Relaxed crystal structures

BaBe2N2 (Pmc21), relaxed in r2SCAN+rVV10:
{"group": "Pmc2_1", "cell": {"a": 4.786, "b": 5.787, "c": 5.034}, "sites": [["Ba", "2b", 0.5, 0.7144, 0], ["Be", "2a", 0, 0.6291, 0.3364], ["Be", "2a", 0, 0.1146, 0.3055], ["N", "2a", 0, 0.6217, 0.6619], ["N", "2a", 0, 0.1269, 0.65]]}

Be3SbN3 (P-3), relaxed in r2SCAN+rVV10:
{"group": "P-3", "cell": {"a": 5.037, "c": 7.288}, "sites": [["Sb", "2d", "1/3", "2/3", 0.3339], ["Be", "6g", 0.6894, 0.035, 0.0995], ["N", "6g", 0.3262, 0.9781, 0.1503]]}

SbN (Pmn21), relaxed in r2SCAN+rVV10:
{"group": "Pmn2_1", "cell": {"a": 3.271, "b": 5.762, "c": 3.994}, "sites": [["Sb", "2a", 0, 0.2114, 0], ["N", "2a", 0, 0.878, 0.795]]}

BaSiN2 (C2/c), relaxed in r2SCAN+rVV10:
{"group": "C2/c", "cell": {"a": 5.96, "b": 9.884, "c": 4.637, "beta": 110.27}, "sites": [["Ba", "4e", 0, 0.3476, 0.25], ["Si", "4e", 0, 0.9949, 0.25], ["N", "8f", 0.1715, 0.09, 0.0849]]}
